Relaxed structures: P-3m1 Ta2C(01-11) on P4/mmm TiAlN2(110) [rock salt (100)]

3 cells of Ta2C(01-11) on 3 of TiAlN2(110), with [1-213] along [1-1-1]; the film is strained by +2.0% and −2.2% in the plane and +0.1% along its normal. The learned potential PET-MAD placed the film on the substrate, for up to three pairs of terminations. DFT then relaxed up to 6 Å on each side of the interface, with the rest of the substrate held and the rest of the film rigid, and the same atoms of each slab alone.

The strained slab of P-3m1 Ta2C(01-11) alone (15 C and 30 Ta atoms), relaxed in r2SCAN+rVV10:
45
Lattice="4.1343 4.2066 0 -8.2685 4.2066 0 0 0 23.04" pbc="T T F"
C 0.189 4.391 6.674
C -2.567 5.793 6.674
C -5.323 7.195 6.674
Ta 0.88 2.375 6.754
Ta -1.877 3.777 6.754
Ta -4.633 5.179 6.754
Ta 2.242 4.991 7.016
Ta -0.514 6.393 7.016
Ta -3.27 7.795 7.016
Ta 0.066 4.225 9.006
Ta -2.69 5.627 9.006
Ta -5.446 7.029 9.006
C 2.165 4.872 9.162
C -0.592 6.274 9.162
C -3.348 7.676 9.162
Ta 0.126 1.321 9.341
Ta -2.631 2.723 9.341
Ta -5.387 4.126 9.341
Ta 2.053 4.677 11.337
Ta -0.704 6.079 11.337
Ta -3.46 7.481 11.337
C 0.018 1.115 11.521
C -2.738 2.517 11.521
C -5.494 3.919 11.521
Ta -0.636 3.163 11.706
Ta -3.392 4.565 11.706
Ta -6.148 5.967 11.706
Ta -0.069 0.902 13.72
Ta -2.825 2.304 13.72
Ta -5.581 3.706 13.72
C -0.745 2.96 13.894
C -3.501 4.362 13.894
C -6.257 5.765 13.894
Ta 1.335 3.608 14.002
Ta -1.421 5.01 14.002
Ta -4.177 6.412 14.002
Ta -0.802 2.868 16.017
Ta -3.559 4.27 16.017
Ta -6.315 5.672 16.017
C 1.248 3.486 16.316
Ta 3.293 4.078 16.266
C -1.508 4.888 16.316
Ta 0.537 5.48 16.266
C -4.264 6.29 16.316
Ta -2.219 6.882 16.266
